Relaxed structures from a DFT study of an As dangling bond (backed by two Ga and one As) near the interface of Al2O3 on As-terminated GaAs(001)

They can include metastable forms and reference structures, such as a clean host or a free molecule. Learned potentials proposed many of the starting structures, and made any amorphous part.

A reaction's end (Al56As56Ga48H4O78), relaxed in r2SCAN:
242
Lattice="11.3358 0 0 0 11.3358 0 -0.0883 -0.3394 31.3893" pbc="T T T"
As 9.514 3.441 0.314
As 3.693 3.549 0.294
As 1.05 6.466 0.282
As 7.492 7.279 0.329
As 0.865 0.409 0.389
H 0.001 5.431 0.643
As 10.317 10.052 0.571
As 4.942 10.321 0.737
As 7.67 1.736 0.772
Ga 8.411 5.365 1.636
Ga 5.512 2.74 1.734
Ga 2.739 5.298 1.704
Ga 11.206 2.442 1.811
Ga 0.027 8.099 1.816
Ga 5.78 8.298 1.767
Ga 2.833 10.921 1.787
Ga 8.636 11.128 2.063
As 4.248 6.787 3.061
As 4.183 1.18 3.176
As 1.349 3.896 3.18
As 7.016 4.046 3.205
As 9.846 6.738 3.17
As 1.454 9.512 3.247
As 7.143 9.649 3.313
As 10.009 1.146 3.474
Ga 2.81 2.553 4.638
Ga 11.284 5.335 4.594
Ga 5.607 5.44 4.61
Ga 2.876 8.111 4.621
Ga 5.63 11.093 4.6
Ga 8.438 2.61 4.672
Ga 8.53 8.19 4.673
Ga 0.094 10.955 4.728
As 4.22 3.989 6.041
As 1.411 6.725 6.023
As 4.246 9.615 6.018
As 1.457 1.106 6.094
As 7.047 1.136 6.051
As 9.887 3.977 6.08
As 7.055 6.801 6.059
As 9.949 9.581 6.096
Ga -0.021 2.512 7.464
Ga 5.635 2.56 7.453
Ga 2.808 5.354 7.49
Ga 8.463 5.38 7.486
Ga 0.024 8.15 7.469
Ga 5.651 8.227 7.465
Ga 2.856 11.011 7.493
Ga 8.49 11.033 7.454
As 4.26 1.122 8.888
As 9.899 1.103 8.887
As 1.39 3.923 8.893
As 7.053 3.948 8.887
As 4.233 6.799 8.881
As 9.91 6.776 8.885
As 1.418 9.579 8.882
As 7.078 9.621 8.886
Ga 2.821 2.513 10.308
Ga 8.472 2.524 10.299
Ga 11.297 5.337 10.3
Ga 5.651 5.385 10.293
Ga 2.818 8.186 10.324
Ga 8.49 8.186 10.298
Ga -0.025 10.979 10.283
Ga 5.683 11.057 10.307
As 1.398 1.056 11.678
As 4.24 3.972 11.7
As 9.844 3.968 11.721
As 1.391 6.734 11.716
As 7.088 6.765 11.732
As 4.247 9.638 11.694
As 9.88 9.588 11.733
As 7.102 1.105 11.755
Ga 11.256 2.466 13.012
Ga 5.694 2.594 13.103
Ga 11.265 8.107 13.111
Ga 5.684 8.241 13.079
Ga 2.838 11.027 13.141
Ga 2.806 5.335 13.16
Ga 8.448 5.353 13.243
Ga 8.501 11.003 13.209
As 1.363 3.787 14.431
As 9.957 1.11 14.543
As 4.264 1.213 14.481
As 4.291 6.833 14.5
As 1.384 9.513 14.458
As 7.04 9.564 14.611
As 7.037 3.911 14.687
As 9.909 6.748 14.666
Ga 11.229 5.05 15.9
Ga 2.83 8.195 15.918
Ga 0.115 10.992 15.901
Ga 5.664 11.154 15.9
Ga 2.8 2.513 15.988
Ga 5.485 5.327 16.021
Ga 8.535 2.445 16.079
Ga 8.538 8.243 16.116
As 1.916 6.079 17.009
As 3.707 10.214 17.148
As 9.579 10.163 17.139
As 1.855 0.625 17.395
As 3.699 4.361 17.438
As 7.041 1.037 17.544
As 10.133 3.597 17.495
As 7.051 6.699 17.496
H 5.942 2.122 17.722
H 1.42 6.298 18.426
Al 8.696 5.209 18.572
Al 10.04 9.838 19.401
Al 4.246 10.254 19.494
O 9.738 6.109 19.672
Al 6.398 7.387 19.716
O 10.904 8.324 19.944
O 5.071 8.725 20.013
O 5.311 0.281 20.088
O 8.184 4.333 20.138
O 8.411 10.125 20.114
O 2.243 7.489 20.225
O 2.577 10.303 20.165
Al 7.27 0.119 20.275
O 2.728 1.983 20.255
Al 1.48 0.564 20.389
O 5.476 3.241 20.416
O 5.134 6.249 20.449
Al 1.196 9.066 20.379
O 0.063 10.647 20.405
O 8.255 1.595 20.559
Al 4.443 1.786 20.565
O 0.258 1.955 20.594
O 0.356 4.624 20.607
Al 3.948 7.544 20.701
Al 7.243 3.063 20.803
O 2.843 4.676 20.797
Al 1.55 5.905 20.762
O 7.747 7.737 20.788
Al 1.535 3.26 20.922
Al 9.888 4.749 20.9
Al 9.596 7.416 20.899
Al 4.593 4.69 21.128
Al 9.985 1.653 21.273
Al 7.875 9.228 21.856
O 9.695 3.263 22.057
O 9.739 6.048 22.149
O 9.611 8.892 22.139
O 7.203 10.909 22.109
O 1.07 9.045 22.155
O 1.773 0.605 22.267
O 4.397 1.687 22.337
O 3.77 7.701 22.438
Al 10.941 10.114 22.367
O 10.146 0.395 22.487
O 1.332 6.358 22.489
O 7.006 2.903 22.584
O 4.841 4.52 22.848
O 1.482 3.429 22.869
O 4.15 10.229 22.936
Al 3.403 0.374 23.007
Al 2.074 7.902 23.005
O 6.683 8.511 23.167
Al 4.941 8.795 23.265
Al 5.445 2.593 23.437
Al 8.568 3.05 23.406
Al 1.345 1.784 23.552
Al 7.507 0.209 23.743
Al 1.315 5.045 23.674
Al 9.529 5.928 23.865
O 8.634 1.534 24.22
O 11.209 10.316 24.171
O 6.008 0.925 24.359
O 8.496 4.501 24.358
Al 10.048 0.392 24.506
O 2.739 1.115 24.485
O 8.748 7.372 24.451
O 8.653 10.394 24.545
O -0.033 1.79 24.595
Al 4.593 5.039 24.585
O 11.096 5.363 24.613
O 2.75 5.58 24.588
O 2.058 8.465 24.663
Al 6.734 7.65 24.819
O 4.947 3.303 24.943
O 4.924 8.219 24.936
O 6.278 5.915 25.02
Al 9.111 8.871 25.333
Al 0.775 9.502 25.386
Al 7.499 4.88 25.824
Al 3.48 8.974 25.807
O 4.238 10.573 25.93
Al 5.603 0.34 25.988
Al 2.851 0.521 26.171
O 7.574 8.49 26.267
O 10.727 8.725 26.277
Al -0.015 1.948 26.376
Al 10.814 5.116 26.419
Al 2.713 5.996 26.381
O 1.898 10.332 26.389
O 10.303 0.478 26.461
O 4.135 5.006 26.491
O 8.992 5.599 26.616
Al 4.724 3.355 26.719
O 4.452 1.491 26.834
O 1.707 1.856 26.81
O 6.98 0.016 26.912
O 10.603 3.455 26.904
O 6.566 3.807 26.944
O 1.11 5.578 26.961
O 3.146 7.647 26.959
Al 7.714 8.358 27.995
Al 11.119 8.648 28.098
Al 10.316 0.267 28.228
O 3.712 3.116 28.429
Al 8.82 5.621 28.401
O 7.406 6.691 28.492
Al 6.922 0.043 28.631
Al 1.774 2.358 28.551
O 9.418 8.537 28.618
O 0.181 10.311 28.648
Al 4.441 1.339 28.75
O 11.144 1.754 28.656
Al 6.821 3.523 28.709
O 10.525 5.45 28.7
O 1.022 7.57 28.686
Al 10.509 3.493 28.849
Al 2.952 7.674 28.757
O 8.524 3.933 28.859
Al 1.02 5.702 28.933
O 5.129 -0.301 28.986
O 6.218 1.893 28.958
O 8.808 -0.03 29.075
O 2.648 0.86 29.065
O 1.004 3.843 29.137
O 2.888 5.855 29.076
O 7.144 9.504 29.221
O 4.816 7.765 29.29
O 2.887 9.398 29.348
O 5.672 4.817 29.363
Al 3.913 4.463 29.636
Al 1.723 10.726 29.565
Al 6.08 6.542 29.747
Al 4.667 9.522 29.827
Al 8.825 9.693 29.947
H 7.354 0.818 30.788

A reaction's end (Al56As56Ga48H4O78), relaxed in r2SCAN:
242
Lattice="11.3358 0 0 0 11.3358 0 -0.0883 -0.3394 31.3893" pbc="T T T"
As 9.626 3.446 0.043
As 3.732 3.504 0.265
As 1.125 6.505 0.268
As 7.572 7.264 0.302
As 0.843 0.413 0.353
As 6.792 0.727 0.448
H 0.046 5.468 0.524
As 10.307 10.03 0.571
As 4.842 10.564 0.55
Ga 8.617 5.237 1.426
H 5.256 9.429 1.485
Ga 11.148 2.495 1.63
Ga 5.564 2.576 1.659
Ga 2.708 5.196 1.658
Ga 0.056 8.086 1.788
Ga 2.709 11.143 1.901
Ga 8.469 11.038 1.981
Ga 6.097 7.813 2.093
As 7.103 3.954 3.02
As 4.206 6.651 3.092
As 9.874 6.685 3.114
As 1.318 3.824 3.152
As 1.483 9.488 3.222
As 9.921 1.128 3.284
As 4.193 1.202 3.254
As 7.153 9.557 3.409
Ga 5.672 5.27 4.539
Ga 8.445 2.564 4.583
Ga 11.29 5.288 4.558
Ga 2.884 8.084 4.632
Ga 0.018 10.961 4.61
Ga 5.598 11.028 4.646
Ga 2.749 2.536 4.667
Ga 8.571 8.053 4.699
As 7.062 1.105 6.013
As 4.231 3.93 6.027
As 9.876 3.924 6.036
As 1.409 6.68 5.999
As 7.048 6.687 6.035
As 9.955 9.548 6.048
As 4.232 9.56 6.046
As 1.393 1.049 6.058
Ga 5.64 2.5 7.44
Ga 11.291 2.475 7.443
Ga 0.026 8.117 7.441
Ga 5.662 8.149 7.45
Ga 8.49 10.99 7.422
Ga 2.821 5.321 7.468
Ga 8.469 5.305 7.476
Ga 2.811 10.973 7.477
As 4.243 1.075 8.862
As 9.889 1.06 8.87
As 1.39 3.883 8.86
As 7.049 3.892 8.881
As 9.908 6.736 8.854
As 4.233 6.754 8.875
As 1.402 9.537 8.877
As 7.081 9.572 8.854
Ga 2.816 2.479 10.289
Ga 8.468 2.477 10.295
Ga 5.653 5.339 10.287
Ga 11.301 5.302 10.275
Ga 2.816 8.148 10.316
Ga 8.495 8.147 10.279
Ga 11.301 10.945 10.277
Ga 5.676 11.01 10.279
As 1.394 1.025 11.663
As 7.092 1.061 11.738
As 4.234 3.934 11.689
As 9.845 3.935 11.701
As 1.387 6.698 11.703
As 7.09 6.731 11.716
As 4.246 9.601 11.681
As 9.874 9.553 11.724
Ga 11.255 2.439 13.001
Ga 5.692 2.559 13.092
Ga 11.265 8.077 13.104
Ga 5.688 8.209 13.069
Ga 2.837 10.998 13.129
Ga 2.804 5.304 13.152
Ga 8.452 5.323 13.23
Ga 8.494 10.972 13.204
As 1.357 3.763 14.423
As 9.953 1.085 14.533
As 4.262 1.183 14.47
As 4.291 6.806 14.489
As 1.383 9.487 14.45
As 7.037 9.535 14.607
As 7.037 3.885 14.672
As 9.906 6.722 14.658
Ga 11.228 5.03 15.898
Ga 2.833 8.173 15.912
Ga 0.113 10.97 15.896
Ga 5.661 11.129 15.897
Ga 2.799 2.489 15.975
Ga 5.489 5.306 16.015
Ga 8.535 2.427 16.073
Ga 8.535 8.219 16.117
As 1.921 6.058 17.002
As 9.581 10.138 17.14
As 3.703 10.196 17.149
As 1.852 0.611 17.384
As 3.702 4.334 17.426
As 7.039 1.022 17.536
As 10.122 3.589 17.496
As 7.044 6.687 17.499
H 5.941 2.109 17.703
H 1.44 6.291 18.42
Al 8.694 5.209 18.585
Al 10.033 9.845 19.413
Al 4.238 10.265 19.5
O 9.732 6.115 19.685
Al 6.39 7.397 19.719
O 10.896 8.332 19.96
O 5.064 8.737 20.018
O 5.306 0.292 20.092
O 8.404 10.138 20.12
O 8.18 4.34 20.15
O 2.232 7.499 20.229
O 2.571 10.316 20.177
Al 7.263 0.131 20.289
O 2.722 1.989 20.268
Al 1.473 0.573 20.415
O 5.472 3.251 20.422
O 5.121 6.261 20.444
Al 1.186 9.078 20.394
O 0.058 10.657 20.408
O 8.248 1.606 20.565
Al 4.438 1.797 20.577
O 0.252 1.965 20.606
O 0.349 4.634 20.618
Al 3.937 7.557 20.707
Al 7.237 3.074 20.818
O 2.836 4.687 20.8
Al 1.541 5.916 20.775
O 7.74 7.749 20.79
Al 1.528 3.271 20.937
Al 9.882 4.761 20.921
Al 9.588 7.425 20.913
Al 4.587 4.703 21.13
Al 9.979 1.663 21.288
Al 7.866 9.241 21.863
O 9.689 3.274 22.067
O 9.6 8.906 22.149
O 7.199 10.925 22.121
O 9.731 6.061 22.168
O 1.061 9.06 22.171
O 1.765 0.621 22.285
O 4.401 1.697 22.349
O 3.759 7.719 22.442
Al 10.929 10.123 22.393
O 10.141 0.405 22.499
O 1.319 6.373 22.497
O 7.003 2.912 22.597
O 4.842 4.55 22.846
O 1.476 3.446 22.883
Al 3.398 0.392 23.021
Al 2.065 7.914 23.022
O 4.138 10.246 22.951
O 6.675 8.528 23.167
Al 4.933 8.811 23.271
Al 8.566 3.068 23.42
Al 5.448 2.596 23.457
Al 1.34 1.803 23.574
Al 1.305 5.063 23.691
Al 7.506 0.229 23.755
Al 9.53 5.948 23.892
O 8.634 1.553 24.231
O 11.194 10.326 24.199
O 6.015 0.943 24.39
O 8.49 4.521 24.364
Al 10.042 0.413 24.542
O 2.741 1.138 24.495
O 8.749 7.403 24.461
O -0.04 1.806 24.612
Al 4.595 5.072 24.577
O 11.095 5.379 24.637
O 2.749 5.616 24.58
O 8.644 10.42 24.569
O 2.049 8.481 24.679
Al 6.732 7.676 24.822
O 4.938 3.334 24.942
O 4.918 8.245 24.942
O 6.282 5.944 25.014
Al 9.111 8.896 25.351
Al 0.771 9.518 25.414
Al 7.497 4.906 25.83
Al 3.478 9.02 25.815
Al 5.631 0.377 26.04
O 4.266 10.604 25.965
Al 2.865 0.558 26.183
O 7.561 8.527 26.271
O 10.716 8.753 26.311
Al -0.027 1.989 26.398
Al 2.722 6.046 26.37
O 1.923 10.352 26.387
O 10.299 0.512 26.498
O 4.144 5.058 26.478
Al 10.82 5.131 26.465
O 8.989 5.635 26.606
Al 4.718 3.402 26.717
O 4.45 1.538 26.832
O 1.703 1.879 26.809
O 6.55 3.85 26.948
O 6.997 0.108 27.003
O 10.608 3.481 26.953
O 1.126 5.629 26.962
O 3.158 7.691 26.969
Al 7.7 8.419 28
Al 11.09 8.693 28.138
Al 10.319 0.312 28.272
O 3.714 3.172 28.407
Al 8.833 5.663 28.384
O 7.428 6.747 28.509
Al 1.727 2.379 28.551
O 9.376 8.645 28.648
Al 6.924 0.214 28.737
Al 4.421 1.424 28.742
O 11.189 1.781 28.702
Al 6.804 3.596 28.721
O 10.542 5.523 28.682
O 1.027 7.631 28.699
O 0.201 10.35 28.657
Al 2.952 7.713 28.763
O 8.478 4.027 28.874
Al 1.035 5.747 28.909
O 5.114 -0.21 28.95
O 6.192 1.983 28.992
O 8.797 0.022 29.118
O 2.646 0.903 29.062
Al 10.535 3.54 29.055
O 1.051 3.902 29.142
O 2.899 5.905 29.078
O 7.039 9.515 29.239
O 4.844 7.768 29.287
O 2.973 9.435 29.345
O 5.647 4.869 29.373
Al 1.767 10.739 29.533
Al 3.891 4.493 29.629
Al 4.837 9.536 29.646
Al 6.101 6.559 29.739
Al 8.731 9.775 30

A reaction's end (Al56As56Ga48H4O78), relaxed in r2SCAN:
242
Lattice="11.3358 0 0 0 11.3358 0 -0.0883 -0.3394 31.3893" pbc="T T T"
As 9.655 3.413 0.071
As 3.684 3.537 0.278
As 1.098 6.54 0.276
As 7.553 7.279 0.308
As 0.959 0.428 0.358
As 6.65 0.635 0.415
As 10.391 10.1 0.516
H 0.042 5.487 0.554
As 4.943 10.169 0.722
Ga 8.565 5.244 1.411
Ga 8.707 0.205 1.639
Ga 5.505 2.545 1.638
Ga 11.267 2.559 1.636
Ga 2.73 5.283 1.671
Ga 0.028 8.108 1.818
Ga 5.864 8.137 1.815
Ga 2.831 10.996 1.858
H 7.986 10.146 2.705
As 7.066 3.94 2.985
As 4.232 6.733 3.049
As 9.842 6.684 3.111
As 4.162 1.183 3.233
As 1.364 3.893 3.167
As 1.475 9.492 3.234
As 10.017 1.233 3.332
As 6.967 9.393 3.584
Ga 5.65 5.302 4.479
Ga 8.425 2.607 4.577
Ga 11.281 5.313 4.562
Ga 2.877 8.077 4.621
Ga 0.027 10.946 4.619
Ga 2.746 2.538 4.657
Ga 5.558 11.098 4.686
Ga 8.566 7.993 4.755
As 7.074 1.127 6.02
As 4.234 3.944 5.998
As 9.869 3.941 6.04
As 1.406 6.691 6.006
As 9.941 9.546 6.047
As 1.386 1.058 6.059
As 7.018 6.65 6.059
As 4.213 9.566 6.052
Ga 5.636 2.525 7.433
Ga 11.282 2.481 7.442
Ga 0.023 8.128 7.445
Ga 8.486 10.992 7.427
Ga 2.818 5.316 7.458
Ga 8.46 5.298 7.499
Ga 5.648 8.151 7.453
Ga 2.8 10.981 7.486
As 4.242 1.088 8.855
As 9.884 1.064 8.873
As 1.384 3.887 8.857
As 7.041 3.891 8.898
As 9.902 6.745 8.856
As 4.222 6.752 8.875
As 1.394 9.543 8.885
As 7.073 9.574 8.854
Ga 2.812 2.484 10.286
Ga 8.463 2.474 10.303
Ga 5.645 5.347 10.293
Ga 11.296 5.308 10.274
Ga 2.81 8.15 10.317
Ga 8.489 8.153 10.282
Ga 5.669 11.017 10.276
Ga 11.295 10.951 10.283
As 1.391 1.031 11.664
As 7.085 1.06 11.743
As 4.227 3.938 11.691
As 9.841 3.939 11.7
As 1.381 6.701 11.705
As 7.084 6.738 11.718
As 4.241 9.606 11.678
As 9.868 9.558 11.727
Ga 11.252 2.444 13.002
Ga 5.686 2.564 13.093
Ga 11.26 8.081 13.105
Ga 5.683 8.216 13.07
Ga 2.833 11.002 13.128
Ga 2.799 5.308 13.154
Ga 8.448 5.327 13.23
Ga 8.489 10.973 13.209
As 1.353 3.766 14.425
As 1.38 9.491 14.449
As 9.95 1.088 14.533
As 4.257 1.187 14.47
As 4.288 6.811 14.488
As 7.032 9.538 14.61
As 7.033 3.889 14.671
As 9.902 6.726 14.658
Ga 11.224 5.033 15.899
Ga 2.83 8.178 15.912
Ga 0.111 10.973 15.896
Ga 5.658 11.136 15.897
Ga 2.795 2.493 15.976
Ga 5.486 5.311 16.015
Ga 8.531 2.431 16.072
Ga 8.534 8.222 16.119
As 1.917 6.064 16.999
As 9.579 10.142 17.14
As 3.702 10.201 17.149
As 1.851 0.614 17.385
As 3.698 4.34 17.426
As 7.036 1.027 17.534
As 10.121 3.589 17.494
As 7.046 6.688 17.498
H 5.939 2.115 17.701
H 1.435 6.297 18.417
Al 8.697 5.21 18.586
Al 10.037 9.846 19.412
Al 4.243 10.266 19.5
O 9.737 6.115 19.683
Al 6.395 7.398 19.719
O 10.9 8.333 19.955
O 5.069 8.737 20.015
O 5.312 0.293 20.092
O 8.407 10.139 20.119
O 8.184 4.342 20.151
O 2.236 7.498 20.227
O 2.575 10.316 20.174
Al 7.267 0.131 20.293
O 2.729 1.989 20.268
Al 1.478 0.573 20.413
O 5.477 3.252 20.424
O 5.127 6.261 20.442
Al 1.191 9.077 20.39
O 0.063 10.657 20.406
O 8.252 1.607 20.562
Al 4.444 1.798 20.58
O 0.258 1.966 20.603
O 0.354 4.634 20.616
Al 3.942 7.557 20.703
Al 7.242 3.074 20.82
O 2.842 4.687 20.8
Al 1.547 5.915 20.776
O 7.746 7.749 20.787
Al 1.534 3.271 20.936
Al 9.887 4.761 20.919
Al 9.594 7.425 20.912
Al 4.593 4.705 21.134
Al 9.984 1.664 21.284
Al 7.872 9.239 21.862
O 9.694 3.274 22.066
O 9.608 8.907 22.147
O 7.206 10.924 22.122
O 9.738 6.061 22.166
O 1.066 9.058 22.167
O 1.771 0.62 22.283
O 4.408 1.695 22.352
O 3.765 7.719 22.439
Al 10.936 10.127 22.389
O 10.144 0.406 22.495
O 1.325 6.372 22.498
O 7.008 2.907 22.599
O 4.848 4.556 22.848
O 1.483 3.445 22.881
O 4.152 10.245 22.94
Al 3.403 0.387 23.019
Al 2.072 7.914 23.019
O 6.683 8.524 23.165
Al 4.94 8.808 23.267
Al 8.572 3.066 23.421
Al 5.459 2.581 23.465
Al 1.348 1.802 23.573
Al 1.311 5.061 23.691
Al 7.518 0.226 23.755
Al 9.536 5.943 23.89
O 8.642 1.552 24.233
O 11.211 10.337 24.19
O 6.027 0.938 24.394
O 8.494 4.518 24.365
Al 10.053 0.415 24.541
O 2.748 1.132 24.493
O 8.756 7.397 24.457
O -0.033 1.811 24.611
Al 4.602 5.067 24.578
O 11.1 5.373 24.636
O 2.754 5.613 24.581
O 8.658 10.418 24.566
O 2.062 8.487 24.673
Al 6.739 7.671 24.821
O 4.945 3.329 24.942
O 4.926 8.241 24.938
O 6.288 5.94 25.02
Al 9.119 8.891 25.345
Al 0.784 9.525 25.404
Al 7.502 4.901 25.835
Al 3.489 9.013 25.814
Al 5.639 0.365 26.044
O 4.269 10.6 25.957
Al 2.872 0.557 26.183
O 7.57 8.526 26.262
O 10.731 8.752 26.293
Al -0.016 1.988 26.398
Al 2.725 6.038 26.37
O 1.926 10.354 26.391
O 10.309 0.511 26.491
O 4.146 5.049 26.479
Al 10.82 5.124 26.464
O 8.995 5.627 26.61
Al 4.725 3.394 26.719
O 4.462 1.529 26.835
O 1.716 1.89 26.8
O 6.993 0.085 27.016
O 10.607 3.475 26.955
O 6.556 3.841 26.954
O 1.129 5.617 26.959
O 3.16 7.684 26.964
Al 7.708 8.413 27.991
Al 11.109 8.688 28.116
Al 10.327 0.312 28.264
O 3.724 3.164 28.412
Al 8.833 5.658 28.391
Al 1.75 2.386 28.544
O 7.422 6.74 28.487
O 9.4 8.615 28.624
O 0.205 10.347 28.648
Al 4.436 1.403 28.742
O 11.204 1.776 28.691
Al 6.806 3.581 28.728
O 10.543 5.51 28.687
O 1.033 7.62 28.684
Al 6.923 0.158 28.755
Al 2.958 7.707 28.759
O 8.48 4.02 28.888
Al 1.036 5.742 28.904
O 5.106 -0.24 28.981
O 2.659 0.899 29.039
O 6.198 1.962 29.003
Al 10.539 3.53 29.046
O 8.817 0.021 29.12
O 1.054 3.899 29.144
O 2.899 5.9 29.081
O 7.095 9.521 29.233
O 4.838 7.782 29.281
O 5.654 4.868 29.379
O 2.942 9.425 29.367
Al 1.765 10.751 29.523
Al 3.898 4.492 29.631
Al 6.104 6.572 29.73
Al 4.762 9.542 29.733
Al 8.782 9.753 29.968

A reaction's end (Al56As56Ga48H4O78), relaxed in r2SCAN:
242
Lattice="11.3358 0 0 0 11.3358 0 -0.0883 -0.3394 31.3893" pbc="T T T"
As 9.62 3.457 0.049
As 1.133 6.542 0.291
As 7.507 7.272 0.306
As 0.861 0.36 0.406
As 6.691 0.55 0.475
As 4.232 4.056 0.456
H 0.077 5.477 0.53
H 5.364 5.056 0.585
As 10.293 10.022 0.596
As 4.895 10.167 0.716
Ga 8.577 5.263 1.405
Ga 11.14 2.485 1.628
Ga 5.654 2.348 1.829
Ga 2.687 5.395 1.828
Ga 0.019 8.084 1.817
Ga 5.889 8.206 1.872
Ga 2.783 10.952 1.873
Ga 8.46 11.042 2.009
As 7.105 3.938 3.035
As 1.334 3.824 3.133
As 9.837 6.671 3.122
As 4.255 6.801 3.135
As 4.124 1.113 3.283
As 9.917 1.142 3.293
As 1.445 9.468 3.269
As 7.16 9.553 3.427
Ga 5.657 5.308 4.512
Ga 11.285 5.29 4.548
Ga 8.451 2.572 4.612
Ga 0 10.969 4.626
Ga 2.741 2.538 4.675
Ga 2.872 8.105 4.684
Ga 8.548 8.055 4.705
Ga 5.624 11.01 4.664
As 7.06 1.112 6.03
As 4.234 3.941 6.009
As 9.889 3.93 6.048
As 1.398 6.674 6.013
As 7.042 6.681 6.043
As 1.385 1.054 6.069
As 9.942 9.543 6.057
As 4.231 9.579 6.08
Ga 5.635 2.514 7.441
Ga 0.018 8.121 7.449
Ga 8.485 10.986 7.432
Ga 11.29 2.475 7.459
Ga 2.815 5.311 7.468
Ga 8.468 5.31 7.481
Ga 5.656 8.145 7.459
Ga 2.81 10.99 7.497
As 4.242 1.091 8.874
As 9.884 1.058 8.88
As 1.388 3.882 8.873
As 7.049 3.896 8.886
As 4.226 6.747 8.879
As 9.903 6.739 8.864
As 1.399 9.539 8.883
As 7.075 9.57 8.864
Ga 2.814 2.484 10.303
Ga 8.463 2.477 10.3
Ga 5.651 5.34 10.292
Ga 11.297 5.305 10.28
Ga 2.813 8.148 10.318
Ga 8.49 8.148 10.289
Ga 11.298 10.944 10.283
Ga 5.671 11.013 10.282
As 1.391 1.024 11.671
As 7.088 1.061 11.744
As 4.234 3.938 11.7
As 9.841 3.936 11.705
As 1.384 6.699 11.708
As 7.085 6.732 11.724
As 4.241 9.602 11.683
As 9.871 9.553 11.731
Ga 11.252 2.44 13.005
Ga 5.69 2.56 13.098
Ga 11.262 8.077 13.108
Ga 5.683 8.211 13.072
Ga 2.833 10.997 13.133
Ga 2.801 5.307 13.157
Ga 8.449 5.322 13.234
Ga 8.491 10.973 13.207
As 1.355 3.763 14.427
As 9.95 1.086 14.536
As 4.259 1.183 14.475
As 4.287 6.808 14.494
As 1.38 9.486 14.455
As 7.034 9.536 14.609
As 7.035 3.884 14.678
As 9.905 6.721 14.662
Ga 11.226 5.028 15.902
Ga 2.828 8.172 15.916
Ga 0.11 10.971 15.897
Ga 5.659 11.129 15.898
Ga 2.797 2.49 15.979
Ga 5.485 5.306 16.016
Ga 8.533 2.427 16.077
Ga 8.534 8.219 16.115
As 1.918 6.056 17.008
As 9.576 10.14 17.137
As 3.7 10.197 17.149
As 1.85 0.61 17.388
As 3.7 4.335 17.43
As 7.038 1.018 17.539
As 10.121 3.586 17.5
As 7.045 6.688 17.495
H 5.94 2.105 17.713
H 1.436 6.282 18.427
Al 8.694 5.211 18.581
Al 10.036 9.847 19.405
Al 4.243 10.266 19.494
O 9.736 6.118 19.677
Al 6.396 7.399 19.714
O 10.9 8.335 19.952
O 5.071 8.74 20.013
O 5.309 0.293 20.089
O 8.182 4.345 20.149
O 8.409 10.14 20.119
O 2.237 7.502 20.223
O 2.577 10.317 20.172
Al 7.267 0.134 20.277
O 2.728 1.992 20.262
Al 1.477 0.575 20.397
O 5.477 3.253 20.421
O 5.128 6.263 20.437
Al 1.191 9.081 20.384
O 0.061 10.66 20.4
O 8.253 1.609 20.56
Al 4.444 1.799 20.572
O 0.257 1.968 20.598
O 0.354 4.636 20.611
Al 3.944 7.559 20.697
Al 7.242 3.075 20.815
O 2.842 4.688 20.795
Al 1.548 5.918 20.764
O 7.745 7.751 20.785
Al 1.534 3.273 20.927
Al 9.887 4.763 20.911
Al 9.593 7.427 20.905
Al 4.593 4.707 21.127
Al 9.984 1.666 21.279
Al 7.872 9.244 21.856
O 9.695 3.276 22.061
O 9.606 8.908 22.145
O 7.202 10.928 22.116
O 9.738 6.064 22.157
O 1.064 9.061 22.161
O 1.768 0.619 22.273
O 4.407 1.693 22.344
O 3.767 7.72 22.432
Al 10.934 10.129 22.383
O 10.147 0.41 22.493
O 1.33 6.371 22.489
O 7.008 2.908 22.596
O 4.849 4.559 22.843
O 1.481 3.443 22.874
Al 3.398 0.388 23.008
Al 2.072 7.916 23.005
O 4.144 10.243 22.953
O 6.683 8.526 23.165
Al 4.941 8.807 23.263
Al 8.573 3.069 23.415
Al 5.456 2.582 23.455
Al 1.341 1.799 23.56
Al 7.516 0.231 23.747
Al 1.315 5.06 23.679
Al 9.535 5.947 23.879
O 8.643 1.555 24.229
O 11.204 10.333 24.189
O 6.028 0.942 24.396
O 8.496 4.522 24.36
Al 10.048 0.413 24.539
O 2.743 1.135 24.484
O 8.754 7.396 24.457
O -0.029 1.801 24.612
Al 4.596 5.065 24.573
O 11.101 5.371 24.619
O 2.754 5.605 24.584
O 8.654 10.423 24.563
O 2.054 8.476 24.662
Al 6.735 7.672 24.821
O 4.922 3.323 24.93
O 4.921 8.236 24.933
O 6.283 5.936 25.028
Al 9.116 8.895 25.339
Al 0.778 9.512 25.396
Al 7.508 4.9 25.831
Al 3.481 9.012 25.8
O 4.271 10.598 25.95
Al 5.64 0.363 26.043
Al 2.869 0.54 26.161
O 7.567 8.534 26.258
O 10.723 8.757 26.294
Al -0.018 1.979 26.396
Al 10.82 5.111 26.436
Al 2.717 6.033 26.373
O 1.931 10.338 26.375
O 10.298 0.515 26.504
O 4.129 5.027 26.496
O 9.007 5.622 26.61
Al 4.728 3.378 26.701
O 4.449 1.525 26.837
O 1.711 1.841 26.826
O 10.63 3.472 26.948
O 6.558 3.814 26.924
O 6.989 0.094 27.025
O 1.113 5.621 26.958
O 3.148 7.686 26.951
Al 7.712 8.434 27.988
Al 11.098 8.709 28.119
Al 10.311 0.323 28.282
O 3.702 3.141 28.441
Al 8.836 5.664 28.393
O 7.43 6.757 28.473
Al 1.717 2.367 28.556
O 9.394 8.638 28.633
Al 4.426 1.393 28.74
O 11.194 1.787 28.717
Al 6.804 3.577 28.703
O 10.539 5.502 28.727
O 1.017 7.629 28.681
Al 2.936 7.733 28.741
O 0.2 10.364 28.656
Al 6.916 0.157 28.765
O 8.468 4.027 28.869
Al 1.022 5.75 28.896
O 5.094 -0.241 28.973
O 6.179 1.968 29.008
O 2.882 5.92 29.037
O 8.805 0.025 29.145
Al 10.541 3.547 29.097
O 2.647 0.934 29.16
O 1.077 3.9 29.169
O 7.081 9.527 29.234
O 5.643 4.893 29.288
O 4.818 7.792 29.261
O 2.92 9.443 29.359
Al 3.892 4.539 29.527
Al 1.735 10.757 29.582
Al 6.099 6.59 29.7
Al 4.74 9.546 29.735
Al 8.757 9.755 30.001
